Relaxed surfaces of TlNb3O8 (P21/m)

Miller indices refer to the conventional cell with roughly a = 9.0 Å, b = 3.8 Å, c = 11.1 Å, beta = 95.7°. A slab's termination, or an adsorbate's site, needn't be the most stable one. Unless it was free, the lattice is the bulk crystal's, which may come from another functional.

A (001) slab (6 Nb, 16 O and 2 Tl atoms), relaxed in r2SCAN:
24
Lattice="3.795 0 0 0 9.0358 0 0 0 24.8603" pbc="T T F"
Tl 0.949 2.258 7.56
O 2.846 0.608 8.581
O 2.846 3.91 8.582
O 2.846 6.777 9.003
Nb 2.846 5.074 9.911
Nb 2.846 8.479 9.91
O 0.949 5.352 10.473
O 0.949 8.202 10.472
O 2.846 0.849 11.436
O 2.846 3.664 11.434
O 2.846 6.777 11.699
Nb 0.949 6.778 12.288
Nb 2.846 2.258 12.572
O 0.949 2.259 13.161
O 0.949 5.371 13.426
O 0.949 8.186 13.424
O 2.846 0.834 14.389
O 2.846 3.684 14.388
Nb 0.949 3.961 14.95
Nb 0.949 0.557 14.951
O 0.949 2.259 15.857
O 0.949 5.126 16.278
O 0.949 8.428 16.279
Tl 2.846 6.778 17.3

A (100) slab (12 Nb, 32 O and 4 Tl atoms), relaxed in r2SCAN:
48
Lattice="3.795 0 0 0 11.2197 0 0 0 33.4309" pbc="T T F"
O 0.949 7.131 7.562
O 2.846 0.943 8.554
Nb 0.949 8.464 8.648
O 2.846 9.179 8.555
Tl 0.949 4.861 9.649
Nb 2.846 11.089 9.882
O 0.949 10.39 9.982
O 0.949 7.586 10.285
O 2.846 1.045 11.343
O 2.846 3.938 11.295
O 2.846 9.198 11.561
Nb 0.949 8.813 11.951
Nb 2.846 2.636 12.505
O 0.949 2.165 12.909
O 0.949 7.538 13.146
O 0.949 10.418 13.14
O 2.846 3.71 14.187
O 2.846 1.018 14.411
Nb 0.949 0.455 14.472
Tl 2.846 6.482 14.812
O 0.949 2.324 15.727
Nb 2.846 2.931 15.937
O 0.949 10.623 15.932
O 0.949 7.76 16.527
O 2.846 4.4 16.904
O 2.846 1.537 17.498
Nb 0.949 9.229 17.494
O 2.846 9.836 17.704
Tl 0.949 5.678 18.619
Nb 2.846 0.485 18.959
O 0.949 11.143 19.02
O 0.949 8.45 19.244
O 2.846 1.742 20.291
O 2.846 4.623 20.285
O 2.846 9.996 20.522
Nb 0.949 9.524 20.926
Nb 2.846 3.347 21.48
O 0.949 2.962 21.87
O 0.949 8.222 22.136
O 0.949 11.115 22.088
O 2.846 4.574 23.146
O 2.846 1.77 23.449
Nb 0.949 1.071 23.549
Tl 2.846 7.299 23.782
Nb 2.846 3.696 24.783
O 0.949 2.981 24.876
O 0.949 11.218 24.877
O 2.846 5.029 25.868

A (10-1) slab (12 Nb, 32 O and 4 Tl atoms), relaxed in r2SCAN:
48
Lattice="3.795 0 0 0 14.0348 0 0 0 29.0575" pbc="T T F"
O 0.949 10.006 7.256
O 0.949 5.572 8.223
Tl 0.949 2.812 8.707
O 0.949 12.417 8.907
O 2.846 0.625 9.046
Nb 0.949 10.046 8.954
O 2.846 10.618 9.429
Nb 2.846 12.928 9.361
O 0.949 8.246 9.469
Nb 0.949 6.289 9.792
O 2.846 6.465 10.433
O 0.949 4.419 10.688
O 2.846 12.771 11.181
O 0.949 10.717 11.393
Nb 2.846 10.806 11.934
O 2.846 8.845 12.155
O 0.949 6.614 12.301
Nb 0.949 4.163 12.577
Nb 2.846 7.051 12.625
O 0.949 2.406 12.679
O 2.846 4.802 12.718
Tl 2.846 0.528 13.375
O 2.846 11.346 13.603
O 2.846 7.186 14.42
O 0.949 4.559 14.638
O 0.949 0.399 15.455
Tl 0.949 11.217 15.683
O 0.949 6.943 16.339
Nb 0.949 4.694 16.433
O 2.846 9.339 16.379
Nb 2.846 7.582 16.48
O 2.846 5.131 16.756
O 0.949 2.9 16.902
Nb 0.949 0.939 17.123
O 2.846 1.028 17.665
O 0.949 13.009 17.876
O 2.846 7.327 18.369
O 0.949 5.28 18.624
Nb 2.846 5.457 19.265
O 0.949 1.127 19.628
O 2.846 3.499 19.589
Nb 0.949 12.852 19.697
O 0.949 11.121 20.011
Nb 2.846 1.699 20.104
O 2.846 13.363 20.15
Tl 2.846 8.933 20.35
O 2.846 6.174 20.835
O 2.846 1.739 21.801

A (20-1) slab (18 Nb, 48 O and 6 Tl atoms), relaxed in r2SCAN:
72
Lattice="3.795 0 0 0 23.7502 0 0 0 31.1118" pbc="T T F"
O 0.949 6.592 7.718
Tl 0.949 3.846 8.81
Nb 0.949 7.465 9.208
O 2.846 8.144 9.366
O 0.949 20.9 9.42
O 2.846 2.107 9.645
O 0.949 23.72 10.247
O 0.949 6.045 10.41
O 2.846 10.91 10.415
Nb 2.846 0.56 10.535
Nb 0.949 21.446 11.029
O 0.949 8.748 11.163
Nb 2.846 9.472 11.331
O 2.846 22.176 11.289
O 0.949 16.977 11.659
O 0.949 19.913 12.065
O 2.846 7.074 12.182
O 2.846 1.016 12.292
Nb 0.949 6.601 12.411
O 0.949 4.962 13.049
Tl 0.949 14.432 12.982
Nb 0.949 18.094 12.964
O 2.846 10.082 13.087
O 0.949 22.882 13.119
O 2.846 18.538 13.5
Nb 2.846 23.107 13.614
Tl 2.846 3.346 14.099
O 0.949 7.67 14.082
O 2.846 12.796 14.188
O 0.949 16.681 14.392
O 2.846 21.305 14.38
Nb 2.846 11.142 14.797
O 2.846 0.375 15.044
O 0.949 10.482 14.956
O 0.949 19.267 15.217
Nb 2.846 19.719 15.35
Nb 0.949 8.423 15.761
O 2.846 8.875 15.895
O 0.949 4.017 16.068
O 2.846 17.659 16.155
Nb 0.949 17 16.315
O 0.949 6.836 16.732
O 2.846 11.461 16.72
O 0.949 15.346 16.923
Tl 0.949 1.045 17.013
O 2.846 20.471 17.03
Nb 0.949 5.035 17.498
O 0.949 9.604 17.612
O 2.846 5.259 17.993
O 0.949 18.06 18.025
Nb 2.846 10.047 18.147
Tl 2.846 13.709 18.129
O 2.846 23.18 18.063
Nb 2.846 21.541 18.7
O 0.949 3.375 18.82
O 0.949 21.068 18.93
O 2.846 8.229 19.047
O 2.846 11.164 19.453
O 0.949 5.966 19.823
Nb 0.949 18.67 19.781
O 2.846 19.394 19.949
Nb 2.846 6.696 20.083
Nb 0.949 3.832 20.577
O 0.949 17.232 20.696
O 2.846 22.096 20.702
O 2.846 4.421 20.865
O 0.949 2.285 21.467
O 2.846 7.241 21.692
O 0.949 19.998 21.745
Nb 2.846 20.676 21.904
Tl 2.846 0.545 22.302
O 2.846 21.549 23.393
